Relaxed surfaces of Sr4Sb2S (I-42d)

Miller indices refer to the conventional cell with roughly a = 9.7 Å, c = 9.7 Å. A slab's termination, or an adsorbate's site, needn't be the most stable one. Unless it was free, the lattice is the bulk crystal's, which may come from another functional.

A (100) slab (4 S, 8 Sb and 16 Sr atoms), relaxed in r2SCAN+rVV10 with the first 8 atoms held:
28
Lattice="9.6378 0 0 0 9.8823 0 0 0 25.0378" pbc="T T F"
Sb 2.409 1.235 11.294
Sr 1.829 4.399 11.843
Sr 2.99 7.954 11.843
S 4.819 4.941 12.519
S 0 7.412 12.519
Sr 7.809 4.399 13.195
Sr 6.648 7.954 13.195
Sb 7.228 1.235 13.744
S 4.372 2.595 8.115
Sr 1.691 3.428 8.332
Sr 3.701 9.599 8.392
Sb 2.391 6.55 8.882
Sr 5.324 5.315 9.375
Sr 9.002 6.779 9.728
Sb 8.394 3.674 9.973
Sb 6.295 8.554 9.961
Sr 5.591 1.905 10.644
Sr 8.944 0.562 10.939
Sr 4.125 1.908 14.099
Sr 0.772 0.566 14.394
Sb 1.476 3.799 15.076
Sb 3.575 8.679 15.065
Sr 4.183 5.574 15.31
Sr 0.506 7.038 15.663
Sb 7.21 5.803 16.156
Sr 8.52 2.754 16.646
Sr 6.51 8.925 16.706
S 9.191 9.758 16.922

A (100) slab with H added as an adsorbate (1 H, 4 S, 8 Sb and 16 Sr atoms, net moment 0.7 μB), relaxed in r2SCAN+rVV10 with the first 15 atoms held:
29
Lattice="9.6378 0 0 0 9.8823 0 0 0 25.0378" pbc="T T F"
S 4.372 2.595 6.865
Sr 1.691 3.428 7.082
Sr 3.701 9.599 7.142
Sb 2.391 6.55 7.632
Sr 5.324 5.315 8.125
Sr 9.002 6.779 8.478
Sb 8.394 3.674 8.723
Sb 6.295 8.554 8.711
Sr 5.591 1.905 9.394
Sr 8.944 0.562 9.689
Sb 2.409 1.235 10.044
Sr 1.829 4.399 10.593
Sr 2.99 7.954 10.593
S 4.819 4.941 11.269
S 0 7.412 11.269
Sr 7.793 4.32 11.904
Sr 6.67 7.867 11.892
Sb 7.253 1.167 12.394
Sr 0.788 0.623 13.127
Sr 4.33 1.832 13.363
Sb 1.288 3.842 13.845
Sb 3.559 8.585 13.786
Sr 4.124 5.509 14.047
Sr 0.471 7.105 14.384
Sb 7.176 5.805 14.824
Sr 8.113 2.568 15.403
Sr 6.433 9.085 15.476
H 5.813 1.604 15.57
S 9.196 9.692 15.595

A (100) slab with H added as an adsorbate (1 H, 4 S, 8 Sb and 16 Sr atoms, net moment 1 μB), relaxed in r2SCAN+rVV10 with the first 15 atoms held:
29
Lattice="9.6378 0 0 0 9.8823 0 0 0 25.0378" pbc="T T F"
S 4.372 2.595 6.865
Sr 1.691 3.428 7.082
Sr 3.701 9.599 7.142
Sb 2.391 6.55 7.632
Sr 5.324 5.315 8.125
Sr 9.002 6.779 8.478
Sb 8.394 3.674 8.723
Sb 6.295 8.554 8.711
Sr 5.591 1.905 9.394
Sr 8.944 0.562 9.689
Sb 2.409 1.235 10.044
Sr 1.829 4.399 10.593
Sr 2.99 7.954 10.593
S 4.819 4.941 11.269
S 0 7.412 11.269
Sr 7.781 4.274 11.908
Sr 6.661 7.877 11.863
Sb 7.202 1.173 12.49
Sr 4.117 1.828 13.011
Sr 0.739 0.568 13.097
Sb 1.303 3.845 13.812
Sb 3.598 8.555 13.78
Sr 4.194 5.443 14.076
Sr 0.6 7.115 14.423
Sb 7.332 5.793 14.91
Sr 6.465 9.142 15.389
Sr 8.4 2.589 15.52
S 9.249 9.666 15.613
H 5.947 6.457 15.744

A (100) slab with H added as an adsorbate (1 H, 4 S, 8 Sb and 16 Sr atoms, net moment 1 μB), relaxed in r2SCAN+rVV10 with the first 15 atoms held:
29
Lattice="9.6378 0 0 0 9.8823 0 0 0 25.0378" pbc="T T F"
S 4.372 2.595 6.865
Sr 1.691 3.428 7.082
Sr 3.701 9.599 7.142
Sb 2.391 6.55 7.632
Sr 5.324 5.315 8.125
Sr 9.002 6.779 8.478
Sb 8.394 3.674 8.723
Sb 6.295 8.554 8.711
Sr 5.591 1.905 9.394
Sr 8.944 0.562 9.689
Sb 2.409 1.235 10.044
Sr 1.829 4.399 10.593
Sr 2.99 7.954 10.593
S 4.819 4.941 11.269
S 0 7.412 11.269
Sr 7.783 4.366 11.92
Sr 6.648 7.911 11.919
Sb 7.278 1.185 12.6
Sr 4.174 1.907 12.995
Sr 0.817 0.685 13.083
Sb 1.386 3.816 13.822
Sb 3.477 8.648 13.815
Sr 4.187 5.524 14.124
Sr 0.528 6.984 14.191
Sb 7.202 6.067 14.815
Sr 8.225 2.999 15.432
Sr 6.278 9.147 15.483
S 9.172 0.025 15.689
H 0.301 9.715 16.78

A (100) slab with H added as an adsorbate (1 H, 4 S, 8 Sb and 16 Sr atoms, net moment 1 μB), relaxed in r2SCAN+rVV10 with the first 15 atoms held:
29
Lattice="9.6378 0 0 0 9.8823 0 0 0 25.0378" pbc="T T F"
S 4.372 2.595 6.865
Sr 1.691 3.428 7.082
Sr 3.701 9.599 7.142
Sb 2.391 6.55 7.632
Sr 5.324 5.315 8.125
Sr 9.002 6.779 8.478
Sb 8.394 3.674 8.723
Sb 6.295 8.554 8.711
Sr 5.591 1.905 9.394
Sr 8.944 0.562 9.689
Sb 2.409 1.235 10.044
Sr 1.829 4.399 10.593
Sr 2.99 7.954 10.593
S 4.819 4.941 11.269
S 0 7.412 11.269
Sr 6.731 7.883 11.892
Sr 7.818 4.361 11.953
Sb 7.189 1.205 12.471
Sr 4.189 2.15 13.012
Sr 0.722 0.774 13.118
Sb 3.569 8.813 13.734
Sb 1.374 3.933 13.819
Sr 4.151 5.634 14.093
Sr 0.429 7.154 14.359
Sb 7.16 5.996 14.811
H 3.123 7.883 15.15
Sr 6.599 9.214 15.442
Sr 8.334 2.85 15.492
S 9.327 9.846 15.624

A (100) slab (4 S, 8 Sb and 16 Sr atoms), relaxed in r2SCAN+rVV10 with the first 15 atoms held:
28
Lattice="9.6378 0 0 0 9.8823 0 0 0 25.0378" pbc="T T F"
S 4.372 2.595 6.865
Sr 1.691 3.428 7.082
Sr 3.701 9.599 7.142
Sb 2.391 6.55 7.632
Sr 5.324 5.315 8.125
Sr 9.002 6.779 8.478
Sb 8.394 3.674 8.723
Sb 6.295 8.554 8.711
Sr 5.591 1.905 9.394
Sr 8.944 0.562 9.689
Sb 2.409 1.235 10.044
Sr 1.829 4.399 10.593
Sr 2.99 7.954 10.593
S 4.819 4.941 11.269
S 0 7.412 11.269
Sr 6.661 7.828 11.873
Sr 7.789 4.276 11.958
Sb 7.205 1.152 12.562
Sr 4.104 1.85 12.869
Sr 0.756 0.507 13.148
Sb 1.465 3.755 13.817
Sb 3.559 8.63 13.812
Sr 4.176 5.534 14.064
Sr 0.499 6.989 14.411
Sb 7.209 5.741 14.889
Sr 8.532 2.704 15.425
Sr 6.517 8.878 15.403
S 9.204 9.704 15.69
